Relaxed structures: I4/mmm Bi2O2Se(112) on Fd-3m Si(111)

2 cells of Bi2O2Se(112) on 6 of Si(111), with [11-1] along [1-21]; the film is strained by +4.9% and −0.7% in the plane and −1.3% along its normal. The learned potential PET-MAD placed the film on the substrate, for up to three pairs of terminations. DFT then relaxed up to 6 Å on each side of the interface, with the rest of the substrate held and the rest of the film rigid, and the same atoms of each slab alone.

The interface (36 Bi, 6 H, 36 O, 18 Se and 96 Si atoms), relaxed in r2SCAN+rVV10:
192
Lattice="0 6.6516 0 -11.5209 0 0 0 0 61.44" pbc="T T F"
H -11.509 0.006 6.974
H -7.669 0.006 6.974
H -3.829 0.006 6.974
H -9.589 3.332 6.974
H -5.749 3.332 6.974
H -1.909 3.332 6.974
Si -11.512 0.004 8.467
Si -7.672 0.004 8.467
Si -3.832 0.004 8.467
Si -9.592 3.33 8.467
Si -5.752 3.33 8.467
Si -1.911 3.33 8.467
Si -9.593 1.111 9.224
Si -5.753 1.111 9.224
Si -1.913 1.111 9.224
Si -11.513 4.437 9.224
Si -7.673 4.437 9.224
Si -3.833 4.437 9.224
Si -9.591 1.112 11.573
Si -5.751 1.112 11.573
Si -1.911 1.112 11.573
Si -11.512 4.438 11.573
Si -7.671 4.438 11.573
Si -3.831 4.438 11.573
Si -11.511 2.22 12.352
Si -7.671 2.22 12.352
Si -3.831 2.22 12.352
Si -9.591 5.546 12.352
Si -5.751 5.546 12.352
Si -1.911 5.546 12.352
Si -7.681 2.217 14.699
Si -3.84 2.217 14.699
Si 0 2.217 14.699
Si -9.601 5.543 14.699
Si -5.76 5.543 14.699
Si -1.92 5.543 14.699
Si -7.681 0 15.483
Si -3.84 0 15.483
Si 0 0 15.483
Si -9.601 3.326 15.483
Si -5.76 3.326 15.483
Si -1.92 3.326 15.483
Si -7.681 0 17.834
Si -3.84 0 17.834
Si 0 0 17.834
Si -9.601 3.326 17.834
Si -5.76 3.326 17.834
Si -1.92 3.326 17.834
Si -9.601 1.109 18.618
Si -5.76 1.109 18.618
Si -1.92 1.109 18.618
Si -7.681 4.434 18.618
Si -3.84 4.434 18.618
Si 0 4.434 18.618
Si -9.601 1.109 20.97
Si -5.76 1.109 20.97
Si -1.92 1.109 20.97
Si -7.681 4.434 20.97
Si -3.84 4.434 20.97
Si 0 4.434 20.97
Si -7.681 2.217 21.754
Si -3.84 2.217 21.754
Si 0 2.217 21.754
Si -9.601 5.543 21.754
Si -5.76 5.543 21.754
Si -1.92 5.543 21.754
Si -7.681 2.217 24.106
Si -3.84 2.217 24.106
Si 0 2.217 24.106
Si -9.601 5.543 24.106
Si -5.76 5.543 24.106
Si -1.92 5.543 24.106
Si -7.681 0 24.89
Si -3.84 0 24.89
Si 0 0 24.89
Si -9.601 3.326 24.89
Si -5.76 3.326 24.89
Si -1.92 3.326 24.89
Si -9.618 3.337 27.231
Si -5.749 3.313 27.246
Si -1.928 3.358 27.249
Si -7.648 6.643 27.23
Si 0.001 6.641 27.234
Si -3.834 0.001 27.271
Si -9.582 1.103 27.93
Si -1.898 1.145 27.995
Si -7.676 4.416 27.985
Si -5.752 1.109 28.076
Si -3.858 4.434 28.093
Si -0.008 4.439 28.082
Si -9.558 1.117 30.237
Si -1.866 1.209 30.33
Si -7.701 4.395 30.322
Si -5.753 1.136 30.457
Si -11.511 4.439 30.47
Si -3.867 4.437 30.496
Si -9.561 5.585 31.077
Si -1.917 5.66 31.074
Si -11.395 2.191 31.188
Si -7.719 2.2 31.201
Si -5.863 5.545 31.186
Si -3.793 2.184 31.261
O -11.103 1.998 32.787
O -7.897 2.108 32.827
O -3.68 1.903 32.884
Se -6.286 5.363 33.496
Bi -2.925 6.21 33.525
Bi -9.068 5.563 33.733
Bi -9.534 2.454 34.139
Se -0.961 4.398 34.459
O -1.819 1.078 34.598
Bi -3.095 2.781 34.944
Bi -0.85 0.409 36.507
Bi -6.341 0.377 36.676
O -10.918 2.111 36.911
O -7.805 2.052 36.942
O -5.081 2.091 36.986
O -2.129 2.173 36.999
Se -3.62 5.617 37.022
Se -9.358 5.507 37.13
Bi -6.545 3.696 37.718
Bi -0.595 3.813 37.706
Bi -9.409 1.548 38.452
Bi -3.561 1.654 38.698
O -10.785 3.309 39.425
O -7.908 3.31 39.426
O -5.025 3.309 39.425
O -2.147 3.31 39.426
Se -6.465 6.635 39.426
Se -0.705 6.635 39.426
Bi -9.347 4.994 40.154
Bi -3.587 4.994 40.154
Bi -6.466 2.742 41.172
Bi -0.706 2.742 41.172
Se -9.345 1.101 41.9
Se -3.585 1.101 41.9
O -10.788 4.428 41.9
O -7.905 4.426 41.899
O -5.027 4.428 41.9
O -2.145 4.426 41.899
Bi -6.467 6.112 42.628
Bi -0.706 6.112 42.628
Bi -9.346 3.86 43.646
Bi -3.586 3.86 43.646
Se -6.465 2.219 44.374
Se -0.705 2.219 44.374
O -10.785 5.544 44.373
O -7.908 5.545 44.373
O -5.025 5.544 44.373
O -2.147 5.545 44.373
Bi -9.347 0.578 45.102
Bi -3.587 0.578 45.102
Bi -6.466 4.978 46.119
Bi -0.706 4.978 46.119
O -10.788 0.011 46.847
O -7.905 0.01 46.847
O -5.027 0.011 46.847
O -2.145 0.01 46.847
Se -9.345 3.336 46.847
Se -3.585 3.336 46.847
Bi -6.467 1.696 47.576
Bi -0.706 1.696 47.576
Bi -9.346 6.095 48.593
Bi -3.586 6.095 48.593
O -10.785 1.128 49.321
O -7.908 1.129 49.321
O -5.025 1.128 49.321
O -2.147 1.129 49.321
Se -6.465 4.454 49.321
Se -0.705 4.454 49.321
Bi -9.347 2.813 50.05
Bi -3.587 2.813 50.05
Bi -6.465 0.604 51.121
Bi -0.705 0.604 51.121
O -10.741 2.214 51.814
O -7.958 2.215 51.815
O -4.981 2.214 51.814
O -2.197 2.215 51.815
Se -9.352 5.567 51.818
Se -3.592 5.567 51.818
Bi -6.467 4.011 52.706
Bi -0.707 4.011 52.706
Bi -9.348 1.859 53.524
Bi -3.587 1.859 53.524
Se -6.475 6.559 54.147
Se -0.715 6.559 54.147
O -10.683 3.495 54.212
O -8.013 3.495 54.213
O -4.923 3.495 54.212
O -2.253 3.495 54.213
Bi -9.346 5.186 54.507
Bi -3.585 5.186 54.507

The strained slab of I4/mmm Bi2O2Se(112) alone (36 Bi, 36 O and 18 Se atoms), relaxed in r2SCAN+rVV10:
90
Lattice="0 6.6516 0 -11.5209 0 0 0 0 33.6" pbc="T T F"
Bi -9.325 5.96 6.651
Bi -3.563 5.959 6.65
O -10.662 0.989 6.949
O -7.994 0.991 6.948
O -4.9 0.988 6.949
O -2.234 0.99 6.948
Se -6.454 4.567 7.013
Se -0.693 4.567 7.013
Bi -9.329 2.633 7.648
Bi -3.568 2.632 7.648
Bi -6.446 0.481 8.448
Bi -0.686 0.482 8.449
O -10.717 2.276 9.348
O -7.946 2.275 9.349
O -4.956 2.277 9.348
O -2.185 2.275 9.35
Se -9.334 5.556 9.335
Se -3.574 5.555 9.335
Bi -6.452 3.877 10.017
Bi -0.691 3.878 10.017
Bi -9.332 1.721 11.141
Bi -3.571 1.72 11.141
Se -6.453 0.023 11.848
Se -0.692 0.023 11.848
O -10.773 3.348 11.848
O -7.895 3.349 11.848
O -5.012 3.348 11.848
O -2.135 3.349 11.848
Bi -9.334 5.033 12.576
Bi -3.574 5.033 12.576
Bi -6.453 2.781 13.594
Bi -0.693 2.781 13.594
Se -9.333 1.14 14.322
Se -3.572 1.14 14.322
O -10.775 4.467 14.322
O -7.892 4.465 14.322
O -5.015 4.467 14.322
O -2.132 4.465 14.322
Bi -6.454 6.151 15.05
Bi -0.694 6.151 15.05
Bi -9.334 3.899 16.068
Bi -3.573 3.899 16.068
Se -6.453 2.258 16.796
Se -0.692 2.258 16.796
O -10.773 5.583 16.796
O -7.895 5.584 16.796
O -5.012 5.583 16.796
O -2.135 5.584 16.796
Bi -9.334 0.617 17.524
Bi -3.574 0.617 17.524
Bi -6.453 5.017 18.542
Bi -0.693 5.017 18.542
O -7.892 0.049 19.269
O -2.132 0.049 19.269
O -10.775 0.05 19.27
O -5.015 0.05 19.27
Se -9.333 3.376 19.27
Se -3.572 3.376 19.27
Bi -6.454 1.735 19.998
Bi -0.694 1.735 19.998
Bi -9.334 6.135 21.016
Bi -3.573 6.135 21.016
O -10.773 1.167 21.743
O -7.895 1.168 21.744
O -5.012 1.167 21.743
O -2.135 1.168 21.744
Se -6.453 4.493 21.744
Se -0.692 4.493 21.744
Bi -9.334 2.852 22.472
Bi -3.574 2.852 22.472
Bi -6.452 0.644 23.543
Bi -0.692 0.644 23.543
O -10.728 2.253 24.236
O -7.945 2.254 24.238
O -4.968 2.253 24.236
O -2.185 2.254 24.238
Se -9.34 5.606 24.241
Se -3.579 5.606 24.241
Bi -6.455 4.05 25.128
Bi -0.694 4.05 25.128
Bi -9.335 1.898 25.946
Bi -3.575 1.898 25.946
O -10.671 3.534 26.635
O -8.001 3.534 26.635
O -4.91 3.534 26.635
O -2.24 3.534 26.635
Se -6.462 6.599 26.569
Se -0.702 6.599 26.569
Bi -9.333 5.225 26.929
Bi -3.572 5.225 26.929
